Relaxed structures from a DFT study of anatase TiO2 with 2 In for Ti and 1 Mo for Ti in 8 formula units; lowest arrangement found, stress-free

They can include metastable forms, forms that only their symmetry keeps from distorting, and reference structures, such as a clean host or a free molecule. Many lattices were held, and may come from another functional. Learned potentials proposed many of the starting structures, and made any amorphous part.

A crystal, started in the anatase structure (2 In, 1 Mo, 16 O and 5 Ti atoms), loosely relaxed in PBEsol with the lattice free:
24
Lattice="3.7819 3.7184 0.2637 3.6241 -3.5617 0.355 -0.7708 0.1197 -10.7076" pbc="T T T"
In 5.864 0.156 -9.853
O 1.845 1.613 -9.9
O 2.397 -1.475 -9.818
O -0.231 -0.217 -8.631
O 4.169 0.423 -8.287
In 3.786 -1.676 -8.133
Ti 3.671 1.932 -7.456
O 1.849 -1.468 -7.013
O 1.774 1.767 -7.05
O 3.632 1.797 -5.489
Mo 1.811 -1.609 -5.149
Ti 1.825 1.961 -5.141
O 3.511 -1.222 -4.982
O 1.322 0.197 -4.709
O 5.682 0.327 -4.559
O 4.895 2.072 -2.993
O 5.244 -1.484 -2.815
Ti 1.2 0.193 -2.603
Ti 5.065 0.282 -2.195
O 3.077 -3.013 -2.133
O 3.12 0.193 -2.032
O 1.122 -0.335 -0.752
O 4.889 0.116 -0.371
Ti 2.927 -0.057 -0.111

A crystal, started in the anatase structure (2 In, 1 Mo, 16 O and 5 Ti atoms), loosely relaxed in PBEsol with the lattice free:
24
Lattice="3.7933 3.7306 -0.2884 3.6432 -3.5796 -0.3533 0.8037 -0.0821 -10.6856" pbc="T T T"
O 4.51 1.813 -10.425
O 4.082 -1.877 -10.343
O 7.999 0.035 -9.028
O 4.831 -0.105 -8.922
Ti 4.748 1.749 -8.465
Mo 4.718 -1.924 -8.436
O 2.788 1.384 -8.226
O 2.746 -1.673 -7.822
O 4.803 -1.689 -6.583
O 4.732 1.595 -6.541
Ti 2.809 -1.861 -5.865
O 7.099 0.313 -5.351
In 3.093 1.785 -5.119
O 2.69 -0.319 -4.942
O 5.316 -1.559 -3.787
O 4.762 1.547 -3.696
In 1.325 -0.072 -3.14
Ti 5.091 -0.026 -2.8
O 7.053 0.195 -2.514
O 3.23 -0.227 -2.165
O 5.272 -0.018 -0.894
Ti 7.193 0.125 -0.661
Ti 3.366 0.038 -0.301
O 1.585 0.228 -0.188

A crystal, started in the anatase structure (2 In, 1 Mo, 16 O and 5 Ti atoms), relaxed in PBEsol with the lattice free:
24
Lattice="3.7878 3.7945 -0.0213 3.804 -3.8107 0.0752 -0.0666 0.1198 -10.2341" pbc="T T T"
O 3.747 -1.753 -9.839
O 3.619 2.04 -9.818
O 7.278 0.053 -8.267
O 4.006 0.291 -8.296
Mo 3.846 2.084 -7.806
In 3.833 -1.734 -7.656
O 1.768 -1.328 -7.568
O 2.039 1.925 -7.197
O 4.02 1.841 -5.777
O 3.572 -1.967 -5.558
In 1.909 1.836 -5.067
Ti 5.695 1.848 -4.82
O 1.825 -0.098 -4.381
O 5.615 -0.002 -4.38
O 5.685 1.865 -2.874
O 1.9 1.873 -2.794
Ti 5.667 -0.062 -2.432
Ti 1.861 0.001 -2.439
O 3.761 3.776 -2.057
O 3.762 -0.029 -2.003
O 5.654 0.069 -0.451
O 1.854 -0.029 -0.415
Ti 3.733 -0.023 -0.088
Ti 7.505 0.039 -0.048

A crystal, started in the anatase structure (2 In, 1 Mo, 16 O and 5 Ti atoms), relaxed in r2SCAN+rVV10 with the lattice free:
24
Lattice="3.7645 3.7913 -0.0689 3.7904 -3.8181 0.1037 -0.0406 0.2226 -10.2097" pbc="T T T"
O 3.749 -1.628 -9.794
O 3.668 2.163 -9.817
O 7.24 0.188 -8.266
O 4.033 0.428 -8.279
Mo 3.83 2.224 -7.812
In 3.793 -1.583 -7.617
O 1.747 -1.094 -7.423
O 2.036 2.097 -7.222
O 3.993 1.781 -5.788
O 3.574 -2.006 -5.552
In 1.905 1.8 -5.095
Ti 5.666 1.813 -4.857
O 1.831 -0.122 -4.392
O 5.616 -0.035 -4.401
O 5.65 1.851 -2.907
O 1.896 1.865 -2.825
Ti 5.649 -0.071 -2.461
Ti 1.859 0.003 -2.457
O 3.748 3.78 -2.104
O 3.752 -0.04 -2.015
O 5.64 0.062 -0.468
O 1.857 0.004 -0.411
Ti 3.742 -0.013 -0.095
Ti 3.726 -3.737 0.012

A crystal, started in the anatase structure (2 In, 1 Mo, 16 O and 5 Ti atoms), relaxed in LDA with the lattice free:
24
Lattice="3.8071 3.7807 -0.0283 3.8106 -3.7847 0.0038 0.037 0.0359 -9.9753" pbc="T T T"
O 3.865 -1.858 -9.669
O 3.851 1.923 -9.605
O 3.965 0.154 -8.094
O 3.774 3.71 -8.111
Mo 3.856 1.932 -7.575
In 3.823 -1.847 -7.526
O 2.076 1.864 -7.112
O 1.801 -1.719 -7.006
O 3.904 1.859 -5.579
O 3.686 -1.916 -5.441
In 1.904 1.877 -4.92
Ti 5.739 1.89 -4.887
O 1.836 -0.097 -4.354
O 5.652 0.08 -4.385
O 1.957 -1.891 -2.819
O 1.93 1.888 -2.739
Ti 5.722 0.05 -2.46
Ti 1.911 0.046 -2.429
O 3.819 3.765 -2.055
O 3.822 0.011 -2.041
O 5.728 0.018 -0.473
O 1.919 -0.016 -0.439
Ti 3.84 -0.039 -0.157
Ti 0.018 0.012 -0.141
